Relaxed crystal structures

Li3Sn (Fm-3m), relaxed in r2SCAN:
{"group": "Fm-3m", "cell": {"a": 6.567}, "sites": [["Li", "8c", 0.25, 0.25, 0.25], ["Li", "4b", 0.5, 0.5, 0.5], ["Sn", "4a", 0, 0, 0]]}

In3Sn (P4/mmm), relaxed in r2SCAN:
{"group": "P4/mmm", "cell": {"a": 4.88, "c": 4.458}, "sites": [["In", "1c", 0.5, 0.5, 0], ["In", "2e", 0, 0.5, 0.5], ["Sn", "1a", 0, 0, 0]]}
